Relaxed structures: Fm-3m NaI(100) on Fm-3m BaS(100)

1 cell of NaI(100) on 1 of BaS(100), with [01-1] along [011]; the film is strained by +0.1% and +0.1% in the plane and +0.2% along its normal. The learned potential PET-MAD placed the film on the substrate, for up to three pairs of terminations. DFT then relaxed up to 6 Å on each side of the interface, with the rest of the substrate held and the rest of the film rigid, and the same atoms of each slab alone.

The interface (6 Ba, 6 I, 6 Na and 6 S atoms), relaxed in r2SCAN+rVV10:
24
Lattice="4.517 0 0 0 4.517 0 0 0 50.4" pbc="T T F"
S 0.002 0.002 7.622
Ba 2.262 2.259 7.616
S 2.26 2.264 10.748
Ba 0.004 0.004 10.756
S 0 0 13.965
Ba 2.259 2.259 13.965
Ba 0 0 17.159
S 2.259 2.259 17.159
S 0.003 4.515 20.348
Ba 2.261 2.257 20.356
Ba 0.006 4.515 23.492
S 2.265 2.256 23.566
Na 2.27 2.255 26.511
I 0.014 4.514 26.93
I 2.278 2.256 29.976
Na 0.02 4.514 30.064
Na 2.289 2.252 33.209
I 0.03 4.51 33.209
I 2.289 2.252 36.406
Na 0.03 4.51 36.406
Na 2.301 2.256 39.628
I 0.033 4.511 39.562
Na 0.038 4.51 42.663
I 2.295 2.25 42.837

The strained slab of Fm-3m NaI(100) alone (6 I and 6 Na atoms), relaxed in r2SCAN+rVV10:
12
Lattice="4.517 0 0 0 4.517 0 0 0 30.24" pbc="T T F"
I 0.044 4.505 7.097
Na 2.303 2.246 7.264
Na 0.042 4.506 10.291
I 2.299 2.249 10.36
Na 2.297 2.249 13.515
I 0.039 4.507 13.515
I 2.297 2.249 16.712
Na 0.039 4.507 16.712
Na 2.31 2.253 19.935
I 0.042 4.508 19.869
Na 0.046 4.507 22.97
I 2.303 2.248 23.144
